Relaxed surfaces of SeY2O2 (P-3m1)

Miller indices refer to the conventional cell with roughly a = 3.8 Å, c = 6.8 Å. A slab's termination, or an adsorbate's site, needn't be the most stable one. Unless it was free, the lattice is the bulk crystal's, which may come from another functional.

A (01-11) slab (10 O, 5 Se and 10 Y atoms), relaxed in r2SCAN:
25
Lattice="3.8325 0 0 -1.9162 7.5703 0 0 0 28.9749" pbc="T T F"
O 1.916 4.229 7.847
Se 0 0.022 8.282
Y 0 5.201 8.412
Y 1.916 2.248 8.778
O 0 3.199 9.511
O 0 5.764 10.605
Y 1.916 6.761 11.319
Se 1.916 1.437 11.531
Y 0 3.732 11.668
O 1.916 4.732 12.372
O 1.916 7.217 13.6
Y 1.916 0.625 14.363
Se 0 2.91 14.487
Y 1.916 5.195 14.612
O 0 6.173 15.375
O 1.916 1.088 16.603
Y 0 2.089 17.307
Se 1.916 4.383 17.444
Y 0 6.63 17.656
O 0 0.057 18.37
O 0 2.622 19.463
Y 1.916 3.573 20.197
Y 0 0.62 20.563
Se 0 5.799 20.693
O 1.916 1.591 21.128
